Relaxed structures: Fm-3m NbN(100) on I4/mmm Rb2HgO2(001)

9 cells of NbN(100) on 5 of Rb2HgO2(001), with [01-1] along [2-10]; the film is strained by −2.2% and −2.2% in the plane and +1.0% along its normal. The learned potential PET-MAD placed the film on the substrate, for up to three pairs of terminations. DFT then relaxed up to 6 Å on each side of the interface, with the rest of the substrate held and the rest of the film rigid, and the same atoms of each slab alone.

The interface (15 Hg, 54 N, 54 Nb, 30 O and 30 Rb atoms), relaxed in r2SCAN+rVV10:
183
Lattice="4.0872 8.1744 0 -8.1744 4.0872 0 0 0 48" pbc="T T F"
Rb -2.037 2.052 7.137
Rb -6.124 6.139 7.137
Rb -2.037 6.139 7.137
Rb 2.05 6.139 7.137
Rb -2.037 10.226 7.137
O -8.166 4.098 7.638
O -4.078 4.098 7.638
O 0.009 4.098 7.638
O -4.079 8.185 7.638
O 0.009 8.185 7.638
Hg 0.004 0.006 9.607
Hg -4.083 4.093 9.607
Hg 0.004 4.093 9.607
Hg -4.083 8.18 9.607
Hg 0.004 8.18 9.607
O 0 0 11.576
O -4.087 4.087 11.576
O 0 4.087 11.576
O -4.087 8.174 11.576
O 0 8.174 11.576
Rb -2.044 2.044 11.979
Rb -6.131 6.131 11.979
Rb -2.044 6.131 11.979
Rb 2.044 6.131 11.979
Rb -2.044 10.218 11.979
Rb 0 0 14.337
Rb -4.087 4.087 14.337
Rb 0 4.087 14.337
Rb -4.087 8.174 14.337
Rb 0 8.174 14.337
O -2.044 2.044 14.74
O -6.131 6.131 14.74
O -2.044 6.131 14.74
O 2.044 6.131 14.74
O -2.044 10.218 14.74
Hg -2.044 2.044 16.724
Hg -6.131 6.131 16.724
Hg -2.044 6.131 16.724
Hg 2.044 6.131 16.724
Hg -2.044 10.218 16.724
O -2.044 2.044 18.708
O -6.131 6.131 18.708
O -2.044 6.131 18.708
O 2.044 6.131 18.708
O -2.044 10.218 18.708
Rb 0 0 19.11
Rb -4.087 4.087 19.11
Rb 0 4.087 19.11
Rb -4.087 8.174 19.11
Rb 0 8.174 19.11
Rb -2.044 2.044 21.468
Rb -6.131 6.131 21.468
Rb -2.044 6.131 21.468
Rb 2.044 6.131 21.468
Rb -2.044 10.218 21.468
O -4.087 8.174 21.839
O -0.002 0.001 21.884
O -4.087 4.087 21.886
O 0 4.086 21.897
O 0.001 8.176 21.877
Hg -4.092 8.174 23.804
Hg 0.011 8.163 23.844
Hg -8.162 4.101 23.85
Hg -4.094 4.073 23.853
Hg -0.014 4.095 23.864
O -8.159 4.102 25.819
O -4.095 4.07 25.823
O -0.016 4.096 25.835
O -4.093 8.173 25.767
O 0.013 8.16 25.812
Rb -6.117 6.121 26.144
Rb -2.033 6.146 26.136
Rb 2.044 6.115 26.133
Rb -2.061 10.22 26.123
Rb -2.051 2.046 26.167
N 0.14 2.58 29.168
N -2.582 3.955 29.154
N -5.328 5.325 29.173
N 1.501 5.327 29.159
N -1.236 6.673 29.172
N -3.949 8.037 29.203
N 2.846 8.039 29.175
N 0.134 9.413 29.174
N -2.583 10.762 29.16
Nb -1.908 1.914 29.55
Nb -4.62 3.285 29.509
Nb -7.376 4.621 29.508
Nb -0.539 4.618 29.502
Nb -3.28 5.99 29.539
Nb -5.994 7.376 29.54
Nb 0.805 7.373 29.515
Nb -1.908 8.72 29.537
Nb -4.628 10.079 29.539
Nb 0.138 2.589 31.476
Nb -2.593 3.958 31.468
Nb -5.32 5.318 31.476
Nb 1.491 5.32 31.466
Nb -1.228 6.682 31.475
Nb -3.952 8.038 31.498
Nb 2.859 8.042 31.481
Nb 0.131 9.398 31.481
Nb -2.59 10.77 31.466
N -1.911 1.914 31.694
N -4.638 3.27 31.675
N -7.357 4.635 31.675
N -0.552 4.635 31.67
N -3.27 5.997 31.693
N -5.996 7.363 31.693
N 0.819 7.357 31.678
N -1.912 8.727 31.693
N -4.638 10.083 31.694
N -2.591 3.955 33.714
N 1.496 5.318 33.718
N -2.592 10.769 33.718
N 0.135 2.574 33.759
N -5.322 5.335 33.767
N -1.237 6.697 33.766
N -3.95 8.022 33.784
N 2.851 8.061 33.768
N 0.14 9.386 33.763
Nb -1.921 1.945 34.104
Nb -4.636 3.271 34.093
Nb -7.348 4.607 34.106
Nb -0.547 4.634 34.093
Nb -3.259 5.962 34.106
Nb 0.824 7.329 34.106
Nb -6.015 7.392 34.105
Nb -1.917 8.759 34.105
Nb -4.636 10.087 34.094
N -1.916 1.908 36.199
Nb 0.129 2.591 36.198
N -4.64 3.27 36.199
Nb -2.596 3.953 36.198
N -7.365 4.633 36.199
N -0.553 4.633 36.199
Nb -5.321 5.315 36.198
Nb 1.491 5.315 36.198
N -3.278 5.995 36.199
Nb -1.234 6.678 36.198
N -6.003 7.357 36.199
N 0.809 7.358 36.199
Nb -3.958 8.04 36.198
Nb 2.853 8.04 36.198
N -1.916 8.72 36.199
Nb 0.129 9.403 36.198
N -4.64 10.082 36.199
Nb -2.596 10.765 36.198
N 0.134 2.593 38.373
N -2.591 3.956 38.373
N -5.316 5.318 38.373
N 1.496 5.318 38.373
N -1.228 6.68 38.373
N -3.953 8.043 38.373
N 2.859 8.043 38.373
N 0.134 9.405 38.373
N -2.591 10.768 38.373
Nb -1.91 1.913 38.587
Nb -4.635 3.276 38.587
Nb -7.36 4.638 38.587
Nb -0.548 4.638 38.587
Nb -3.273 6.001 38.587
Nb -5.997 7.363 38.587
Nb 0.814 7.363 38.587
Nb -1.91 8.726 38.587
Nb -4.635 10.088 38.587
Nb 0.133 2.59 40.519
Nb -2.591 3.952 40.519
Nb -5.316 5.314 40.519
Nb 1.496 5.315 40.519
Nb -1.229 6.677 40.519
Nb -3.954 8.039 40.519
Nb 2.858 8.039 40.519
Nb 0.133 9.402 40.519
Nb -2.591 10.764 40.519
N -1.91 1.909 40.817
N -4.635 3.271 40.817
N -7.359 4.633 40.817
N -0.547 4.633 40.817
N -3.272 5.996 40.817
N -5.997 7.358 40.817
N 0.815 7.358 40.817
N -1.91 8.721 40.817
N -4.635 10.083 40.817

The strained slab of Fm-3m NbN(100) alone (54 N and 54 Nb atoms), relaxed in r2SCAN+rVV10:
108
Lattice="4.0872 8.1744 0 -8.1744 4.0872 0 0 0 25.6" pbc="T T F"
N 0.175 2.533 6.894
N -2.547 3.889 6.892
N -5.273 5.256 6.877
N 1.54 5.252 6.894
N -1.186 6.618 6.878
N -3.912 7.983 6.895
N 2.901 7.981 6.878
N 0.176 9.345 6.894
N -2.547 10.701 6.893
Nb -1.864 1.843 7.246
Nb -4.593 3.218 7.247
Nb -7.317 4.572 7.249
Nb -0.506 4.58 7.248
Nb -3.23 5.934 7.249
Nb -5.952 7.293 7.247
Nb 0.857 7.297 7.25
Nb -1.864 8.655 7.247
Nb -4.592 10.03 7.248
Nb 0.176 2.535 9.201
Nb -2.545 3.887 9.2
Nb 1.542 5.249 9.201
Nb -5.275 5.255 9.191
Nb -1.188 6.617 9.191
Nb -3.911 7.984 9.201
Nb 2.899 7.979 9.191
Nb 0.176 9.347 9.2
Nb -2.545 10.699 9.2
N -1.865 1.846 9.405
N -4.591 3.214 9.406
N -7.319 4.572 9.408
N -0.504 4.577 9.407
N -3.231 5.934 9.408
N -5.952 7.296 9.406
N 0.856 7.296 9.408
N -1.865 8.658 9.406
N -4.591 10.026 9.407
N -5.272 5.255 11.438
N -1.185 6.617 11.439
N 2.901 7.98 11.44
N 0.171 2.548 11.492
N -2.541 3.871 11.487
N 1.547 5.233 11.49
N -3.917 7.997 11.494
N 0.171 9.36 11.492
N -2.541 10.683 11.487
Nb -1.853 1.816 11.826
Nb -4.603 3.247 11.824
Nb -7.314 4.568 11.812
Nb -0.516 4.609 11.824
Nb -3.227 5.93 11.813
Nb -5.942 7.264 11.826
Nb 0.859 7.293 11.813
Nb -1.854 8.627 11.826
Nb -4.601 10.059 11.824
N -1.865 1.835 13.92
Nb 0.18 2.518 13.919
N -4.589 3.198 13.92
Nb -2.545 3.88 13.919
N -7.314 4.56 13.92
N -0.502 4.56 13.92
Nb -5.27 5.243 13.919
Nb 1.542 5.243 13.919
N -3.227 5.923 13.92
Nb -1.183 6.605 13.919
N -5.952 7.285 13.92
N 0.86 7.285 13.92
Nb -3.908 7.968 13.919
Nb 2.905 7.968 13.919
N -1.865 8.647 13.92
Nb 0.18 9.33 13.919
N -4.589 10.01 13.92
Nb -2.545 10.692 13.919
N 0.185 2.521 16.094
N -2.54 3.883 16.094
N -5.264 5.245 16.094
N 1.547 5.245 16.094
N -1.177 6.608 16.094
N -3.902 7.97 16.094
N 2.91 7.97 16.094
N 0.185 9.333 16.094
N -2.54 10.695 16.094
Nb -1.859 1.841 16.308
Nb -4.584 3.203 16.308
Nb -7.309 4.566 16.308
Nb -0.497 4.566 16.308
Nb -3.222 5.928 16.308
Nb -5.946 7.291 16.308
Nb 0.866 7.29 16.308
Nb -1.859 8.653 16.308
Nb -4.584 10.015 16.308
Nb 0.184 2.517 18.24
Nb -2.541 3.88 18.24
Nb -5.265 5.242 18.24
Nb 1.547 5.242 18.24
Nb -1.178 6.604 18.24
Nb -3.903 7.967 18.24
Nb 2.909 7.967 18.24
Nb 0.184 9.329 18.24
Nb -2.541 10.692 18.24
N -1.859 1.836 18.538
N -4.584 3.198 18.538
N -7.308 4.561 18.538
N -0.496 4.561 18.538
N -3.221 5.923 18.538
N -5.946 7.286 18.538
N 0.866 7.286 18.538
N -1.859 8.648 18.538
N -4.584 10.01 18.538
